Relaxed surfaces of La2ZnO4 (Cmce)

Miller indices refer to the conventional cell with roughly a = 5.5 Å, b = 12.6 Å, c = 5.6 Å. A slab's termination, or an adsorbate's site, needn't be the most stable one. Unless it was free, the lattice is the bulk crystal's, which may come from another functional.

A (120) slab (20 La, 40 O and 10 Zn atoms), relaxed in r2SCAN+rVV10:
70
Lattice="5.6397 0 0 0 16.6735 0 0 0 25.7546" pbc="T T F"
O 1.124 4.734 7.861
O 1.696 13.071 7.861
La 5.551 6.555 8.1
La 2.908 14.892 8.1
O 3.295 6.787 8.532
O 5.165 15.123 8.532
Zn 0.062 3.539 8.786
Zn 2.758 11.876 8.786
O 4.255 2.562 9.421
O 4.205 10.899 9.421
O 0.436 8.142 9.556
O 2.384 16.479 9.556
La 0.054 0.306 9.815
La 2.766 8.643 9.815
La 2.812 4.738 9.862
La 0.007 13.075 9.862
O 1.346 2.742 9.996
O 1.474 11.079 9.996
O 5.266 5.243 10.238
O 3.194 13.58 10.238
Zn 2.828 1.604 10.484
Zn 5.632 9.941 10.484
O 2.48 6.501 11.472
O 0.339 14.838 11.472
O 4.23 0.782 11.637
O 4.229 9.119 11.637
La 0.075 6.928 11.865
La 2.745 15.264 11.865
O 1.433 0.933 11.959
La 5.554 3.073 11.982
O 1.387 9.27 11.959
La 2.906 11.409 11.982
O 3.185 3.503 12.332
O 5.275 11.84 12.332
Zn 0 0 12.877
Zn 2.82 8.337 12.877
O 0.365 4.834 13.423
O 2.455 13.17 13.423
La 2.734 5.264 13.773
O 4.253 7.403 13.796
La 0.086 13.601 13.773
O 4.207 15.74 13.796
La 2.895 1.409 13.89
La 5.565 9.746 13.89
O 1.41 7.554 14.118
O 1.41 15.891 14.118
O 5.3 1.836 14.283
O 3.159 10.173 14.283
Zn 0.008 6.732 15.27
Zn 2.812 15.069 15.27
O 2.446 3.093 15.517
O 0.374 11.43 15.517
O 4.166 5.594 15.759
O 4.294 13.931 15.759
La 5.632 3.599 15.892
La 2.874 8.031 15.94
La 2.827 11.935 15.892
La 5.586 16.368 15.94
O 3.256 0.195 16.199
O 5.204 8.532 16.199
O 1.435 5.775 16.334
O 1.385 14.112 16.334
Zn 2.882 4.797 16.969
Zn 5.578 13.134 16.969
O 0.475 1.55 17.223
O 2.345 9.887 17.223
La 2.731 1.782 17.655
La 0.088 10.119 17.655
O 3.944 3.603 17.894
O 4.516 11.939 17.894

A (001) slab (8 La, 16 O and 4 Zn atoms), relaxed in r2SCAN+rVV10:
28
Lattice="5.4767 0 0 -2.7384 6.2855 0 0 0 26.9195" pbc="T T F"
O 4.439 0.001 8.179
Zn 2.82 0.008 9.22
La -0.177 1.769 9.446
La 2.556 4.516 9.441
O 2.814 2.221 9.602
O 0.081 4.061 9.605
O -1.527 6.282 10.295
O 3.966 0.002 10.903
La 2.717 1.751 12.071
O -0.022 2.217 12.079
O 2.718 4.071 12.078
La -0.024 4.537 12.066
Zn -2.735 6.283 12.081
O 1.505 0.002 13.253
O 4.243 0.002 13.666
La -0.021 1.751 14.849
O 2.717 2.217 14.841
O -0.02 4.071 14.842
Zn 0.003 6.283 14.839
La 2.714 4.537 14.853
O 1.228 0.002 16.016
O 1.211 6.282 16.624
O 0.076 2.221 17.317
O 2.82 4.061 17.314
La 2.561 1.769 17.473
La -0.182 4.516 17.478
Zn 0.082 0.008 17.699
O 1.7 0.001 18.741

A (131) slab (16 La, 32 O and 8 Zn atoms), relaxed in r2SCAN+rVV10 with the first 22 atoms held:
56
Lattice="7.8614 0 0 -2.1382 8.6163 0 0 0 26.9968" pbc="T T F"
La 1.852 2.643 11.776
La 5.894 2.569 11.855
O 3.758 8.471 11.929
Zn 0 0 12.065
Zn 3.931 0 12.065
O 1.965 0.145 12.201
La -0.171 6.048 12.276
La 3.871 5.974 12.354
O 5.58 4.434 13.187
O -0.258 1.837 13.444
O 1.85 7.128 13.363
O 2.166 4.092 13.552
O 5.781 7.417 13.634
O 4.189 1.494 13.81
La 3.76 8.571 14.642
La -0.06 8.498 14.721
O -0.058 5.784 14.796
Zn 1.908 5.929 14.931
Zn 5.838 5.929 14.931
La 3.875 3.36 15.142
O 3.873 6.074 15.067
La 0.056 3.286 15.221
O 3.79 0.47 8.267
O -0.147 4.796 8.254
O 3.868 6.509 8.391
Zn 3.837 2.347 8.987
La 1.962 5.206 8.994
O 1.946 2.75 9.099
La 5.631 5.156 9.088
O 5.727 2.733 9.163
Zn -0.092 2.941 9.194
La 3.562 8.557 9.4
La 2.03 0.008 9.583
O -0.034 1.173 10.257
O 1.49 6.994 10.456
O 3.657 4.463 10.672
O 6.036 6.793 10.69
O 3.838 1.482 10.81
O -0.029 4.029 11.063
O 1.937 1.9 15.934
O 5.931 4.447 16.187
O 6.112 1.466 16.325
O 1.595 7.752 16.307
O -1.72 7.551 16.541
O 1.941 4.756 16.74
La -0.122 5.921 17.414
La 4.069 5.989 17.597
Zn 1.999 2.987 17.802
O 4.042 3.196 17.833
La 4.138 0.773 17.909
O -0.039 3.179 17.898
La -0.054 0.723 18.003
Zn 5.932 3.582 18.01
O 3.763 8.036 18.606
O 2.054 1.133 18.742
O 5.979 5.459 18.73

A (130) slab (16 La, 32 O and 8 Zn atoms), relaxed in r2SCAN+rVV10 with the first 26 atoms held:
56
Lattice="5.6397 0 0 0 10.3438 0 0 0 30.3166" pbc="T T F"
La 5.562 7.576 12.372
O 2.46 0.787 12.513
Zn 0 4.35 12.662
O 3.179 7.912 12.812
La 0.077 1.124 12.952
O 4.23 3.142 13.337
O 1.41 3.383 13.652
La 2.897 5.401 14.036
O 0.36 8.956 14.177
Zn 2.82 2.175 14.326
O 5.28 5.737 14.476
La 2.742 9.293 14.616
O 4.23 0.967 15.001
O 1.41 1.208 15.316
La 5.562 3.226 15.7
O 2.46 6.781 15.841
Zn 0 0 15.99
O 3.179 3.562 16.14
La 0.077 7.118 16.28
O 4.23 9.136 16.665
O 1.41 9.377 16.98
La 2.897 1.051 17.364
O 0.36 4.607 17.505
Zn 2.82 8.169 17.654
O 5.28 1.388 17.804
La 2.742 4.943 17.944
O 0.29 4.053 8.327
O 1.108 10.277 8.862
La 5.604 1.907 8.96
Zn 0.035 8.936 9.545
La 0.098 5.664 9.663
O 3.409 1.676 9.758
O 4.268 7.674 9.836
O 1.398 7.711 10.306
La 2.831 9.835 10.555
O 0.419 2.764 11.057
Zn 2.886 6.76 11.076
La 2.757 3.128 11.368
O 5.24 9.834 11.381
O 4.188 5.325 11.52
O 1.434 5.504 11.858
O 4.254 7.014 18.459
O 1.368 7.194 18.796
O 2.42 2.684 18.936
La 5.577 9.391 18.949
Zn 0.067 5.758 19.24
O 3.239 9.755 19.26
La 0.011 2.683 19.761
O 4.218 4.808 20.011
O 1.448 4.845 20.48
O 0.59 0.499 20.559
La 2.917 6.855 20.654
Zn 2.855 3.582 20.772
La 2.784 0.267 21.356
O 3.928 2.242 21.455
O 3.11 8.466 21.989

A (171) slab (28 La, 56 O and 14 Zn atoms), relaxed in r2SCAN+rVV10 with the first 36 atoms held:
98
Lattice="7.8614 0 0 -2.3687 15.1199 0 0 0 26.9145" pbc="T T F"
La -0.06 1.631 11.526
La 3.76 1.729 11.482
La 1.733 8.165 11.646
La 5.552 8.263 11.601
O -0.403 12.59 11.745
O 3.442 6.425 11.833
O 0.027 5.97 12.041
O 1.62 10.638 12.2
Zn -0.346 10.72 12.381
Zn 3.585 10.72 12.381
O 5.55 10.803 12.561
O 1.65 0.351 12.72
O 3.728 15.015 12.928
O -0.288 8.851 13.017
La 5.437 13.275 13.115
La 1.737 4.69 13.235
La 1.617 13.177 13.16
La 5.779 4.592 13.28
O 3.643 9.016 13.378
O -0.373 2.852 13.466
O 4.073 2.396 13.674
O 5.666 7.064 13.833
Zn -0.231 7.147 14.014
Zn 3.7 7.147 14.014
O 1.735 7.229 14.195
O 3.327 11.897 14.353
O 3.758 5.278 14.65
O -0.088 11.442 14.562
La 1.622 9.702 14.748
La 5.663 9.604 14.793
La 1.963 1.019 14.913
La 5.783 1.117 14.868
O -0.173 5.443 15.011
O 1.304 14.398 15.1
O -2.111 13.943 15.308
O 1.85 3.491 15.467
O 4.11 2.114 8.15
O 5.389 10.21 8.136
O 0.105 2.107 8.331
O 1.592 10.15 8.299
La -0.434 8.89 8.421
La 3.582 8.878 8.434
La -2.257 14.989 8.444
La 1.668 15.032 8.488
Zn 2.119 2.64 8.628
O 3.599 13.709 8.578
Zn 6.009 2.643 8.661
O 2.318 4.532 8.688
O 6.261 4.537 8.806
O -0.328 13.29 8.844
O 1.16 7.434 9.447
O 5.432 7.477 9.39
O 2.098 0.954 9.721
La 4.256 5.21 9.745
La 0.383 5.139 9.77
La 5.528 11.719 9.934
O 5.881 1.12 10.031
La 1.449 11.733 9.954
O -0.576 10.028 10.304
O 3.699 9.581 10.497
O 5.513 14.303 10.684
Zn -0.382 14.315 10.798
Zn 3.546 14.323 10.768
O 1.593 14.35 10.883
O 1.666 3.358 11.336
O 5.082 3.704 11.302
O 3.564 12.401 11.287
Zn -0.104 3.548 15.496
Zn 3.828 3.581 15.6
O 5.8 3.651 15.778
O -0.45 8.295 15.884
O 3.877 7.824 16.065
O -0.086 1.702 16.284
La 1.922 6.108 16.441
La 5.648 6.229 16.417
O 3.922 1.828 16.594
La -0.407 12.624 16.6
La 3.645 12.552 16.66
O 5.402 10.588 16.856
O 1.848 10.376 16.963
O 5.899 0.23 17.327
Zn -2.348 15.001 17.254
Zn 1.528 15.025 17.267
O 1.936 0.359 17.483
O 3.541 4.53 17.535
O 1.615 13.14 17.745
La 5.954 2.629 17.823
La 1.925 2.767 17.831
O -0.04 3.941 17.942
O 5.533 13.184 17.953
O 1.725 7.6 18.15
La -0.212 8.891 18.071
La 3.7 8.912 18.1
O 5.72 7.609 18.252
Zn 1.663 11.477 18.735
Zn 5.57 11.497 18.838
O -0.325 11.11 18.874
O 3.62 11.109 19.039

A (132) slab (20 La, 40 O and 10 Zn atoms), relaxed in r2SCAN+rVV10 with the first 25 atoms held:
70
Lattice="8.8776 0 0 -1.9162 10.1648 0 0 0 26.1504" pbc="T T F"
La -0.639 4.91 11.176
O 3.512 9.776 11.225
O 0.489 9.389 11.483
O 5.605 4.499 11.687
O 7.607 2.235 11.752
La 3.153 3.877 11.876
Zn 3.583 0.675 12.123
La 2.096 7.638 12.369
O 6.52 9.28 12.494
O -0.355 7.016 12.559
O 4.76 2.127 12.763
O 1.738 1.74 13.021
La 5.888 6.606 13.07
Zn 6.219 3.385 13.199
La 6.55 0.165 13.327
O 1.822 5.031 13.376
O 7.678 4.644 13.634
O 1.999 9.919 13.838
O 4.002 7.655 13.903
La -0.452 9.297 14.028
Zn -0.023 6.095 14.274
La 0.407 2.894 14.521
O 4.831 4.536 14.645
O 6.833 2.272 14.71
O 1.155 7.547 14.914
O 1.694 1.331 8.023
Zn 0.004 0.606 8.145
La 7.304 6.585 8.258
O 5.01 6.666 8.301
O 2.782 8.452 8.473
La 2.646 6.127 8.704
O -1.42 8.951 8.749
Zn 2.466 2.75 9.015
O 7.297 0.862 9.062
La 1.002 9.578 9.122
O 6.972 4.464 9.236
O 3.82 4.071 9.258
O 0.463 6.664 9.428
La 4.828 8.711 9.688
Zn 5.238 5.388 9.933
La 5.803 2.297 10.183
O 3.434 1.503 10.251
O 1.199 3.495 10.453
O 6.516 6.971 10.547
O 3.456 6.465 10.841
La 0.589 1.277 11.078
Zn -1.07 8.218 11.194
O 7.024 7.49 14.862
La 4.082 1.922 15.249
Zn 2.717 8.721 15.3
O 0.199 0.469 15.419
O 4.113 10.035 15.663
La 3.158 5.574 15.791
O 2.28 3.265 15.89
O -0.107 5.298 16.118
La 6.58 4.377 16.3
Zn 7.188 1.355 16.436
La 5.694 8.185 16.679
O 3.113 0.286 16.874
O 5.183 5.983 16.976
O 5.418 2.265 17.137
O -0.307 2.68 17.133
O 3.017 8.095 17.194
La 0.712 7.275 17.302
Zn 0.953 4.045 17.379
La 0.925 0.654 17.646
O -1.11 8.531 17.826
O 7.409 0.091 18.03
O 1.936 5.453 18.002
La 5.121 0.126 18.062

A (010) slab (16 La, 32 O and 8 Zn atoms), relaxed in r2SCAN+rVV10 with the first 24 atoms held:
56
Lattice="5.4767 0 0 0 11.2795 0 0 0 28.2109" pbc="T T F"
O 2.738 0.36 12.021
O 0 2.46 12.021
O 2.738 5.999 12.021
O 0 8.1 12.021
La 0 0.077 12.574
La 2.738 2.742 12.574
La 0 5.717 12.574
La 2.738 8.382 12.574
O 1.369 4.23 14.105
O 4.108 4.23 14.105
O 1.369 9.87 14.105
O 4.108 9.87 14.105
Zn 2.738 0 14.304
Zn 0 2.82 14.304
Zn 2.738 5.64 14.304
Zn 0 8.46 14.304
O 1.369 1.41 14.503
O 4.108 1.41 14.503
O 1.369 7.05 14.503
O 4.108 7.05 14.503
La 2.738 2.897 16.034
La 0 5.562 16.034
La 2.738 8.537 16.034
La 0 11.202 16.034
Zn 0.272 0.148 8.012
Zn 3.011 2.672 8.012
Zn 5.204 5.787 8.012
Zn 2.466 8.312 8.012
O 4.108 4.23 8.07
O 1.369 9.87 8.07
O 4.192 1.148 8.291
O 1.453 1.672 8.291
O 1.285 6.788 8.291
O 4.023 7.312 8.291
La 0.025 2.883 9.748
La 2.713 5.576 9.748
La 5.452 8.523 9.748
La 2.763 11.216 9.748
O 2.673 3.193 10.297
O 0.066 5.267 10.297
O 2.804 8.833 10.297
O 5.411 10.907 10.297
O 0.157 3.214 16.564
O 2.582 5.246 16.564
O 5.32 8.853 16.564
O 2.895 10.886 16.564
O 0.46 0.457 18.267
O 3.199 2.363 18.267
O 5.016 6.097 18.267
O 2.278 8.003 18.267
La 2.83 0.053 18.795
La 0.092 2.767 18.795
La 2.646 5.693 18.795
La 5.385 8.407 18.795
O 1.369 4.23 19.804
O 4.108 9.87 19.804

A (121) slab (28 La, 56 O and 14 Zn atoms), relaxed in r2SCAN+rVV10 with the first 40 atoms held:
98
Lattice="7.8614 0 0 -0.2305 14.8248 0 0 0 28.6364" pbc="T T F"
O 3.873 1.21 11.925
O 7.688 8.622 11.925
O 3.442 13.021 12.063
La 7.691 5.974 12.523
O 0.027 12.756 12.487
La 3.871 5.917 12.614
La 1.852 2.537 12.691
La 5.894 2.48 12.782
O 5.465 10.523 12.817
O 2.05 10.257 13.242
O 1.85 7.244 13.38
O 5.666 14.656 13.38
Zn 0 0 13.485
Zn 3.931 0 13.485
O 1.965 0.168 13.591
O 5.781 7.581 13.591
O 5.58 4.568 13.728
O 2.166 4.302 14.153
La 1.737 12.345 14.188
La 5.779 12.288 14.28
La -0.06 8.851 14.448
La 3.76 8.908 14.357
O 7.603 2.069 14.483
O 4.189 1.804 14.908
O -0.058 6.203 15.046
O 3.758 13.615 15.046
Zn 1.908 6.371 15.151
Zn 5.838 6.371 15.151
O 3.873 6.54 15.256
O -0.173 13.952 15.256
O 7.488 10.939 15.394
O 4.073 10.673 15.819
La 0.056 3.834 15.946
La 3.875 3.892 15.854
La 5.898 0.454 16.022
La 2.078 0.397 16.114
O 1.65 8.44 16.149
O 6.096 8.175 16.574
O 5.896 5.161 16.712
O 1.85 12.574 16.712
O 5.998 6.978 8.278
O 3.781 10.478 8.43
O 7.654 10.456 8.452
O 3.461 5.77 8.601
Zn 1.778 10.836 8.602
Zn 5.711 10.877 8.588
O 7.61 3.834 8.784
La 3.949 8.002 9.101
La 5.606 4.883 9.205
La 7.618 8.085 9.292
La 1.792 4.529 9.502
O 1.934 1.931 10.017
O 5.684 1.87 10.04
O 1.852 9.349 9.971
O 5.74 9.36 10.032
O 1.646 12.254 9.995
Zn 7.658 2.328 10.061
O 5.714 12.265 10.103
Zn 3.825 2.222 10.246
O 1.201 6.472 10.585
O 5.823 6.271 11.035
La 3.703 10.938 11.043
La 7.625 10.987 11.021
La 1.673 14.278 11.02
La 5.519 14.369 10.984
O 3.59 4.012 11.212
O 7.762 0.745 11.496
O 3.761 8.254 11.646
O 0.009 3.673 11.733
Zn 1.791 8.318 11.683
Zn 5.708 8.532 11.863
Zn 3.823 12.51 16.744
O 1.917 2.69 16.931
Zn -0.155 12.654 16.873
O 5.746 12.927 16.931
O 2.025 5.604 17.141
O 6.241 2.396 17.348
O 3.997 0.092 17.647
La 4.055 6.788 17.643
La 0.026 6.94 17.605
La 2.004 10.091 17.717
La 5.886 10.161 17.709
O 0.737 0.022 18.064
Zn 5.953 4.154 18.377
O 3.892 8.857 18.386
O 0.106 8.954 18.521
Zn 2.067 4.099 18.571
O 4.092 4.357 18.6
O -0.041 4.471 18.633
O 3.726 11.836 18.72
O 7.536 11.955 18.792
La 0.068 1.926 19.152
La 1.816 13.242 19.194
La 5.429 13.427 19.331
La 4.025 1.645 19.411
O 2.057 2.673 19.931
O 6.166 0.728 19.982
O 3.328 14.366 20.323
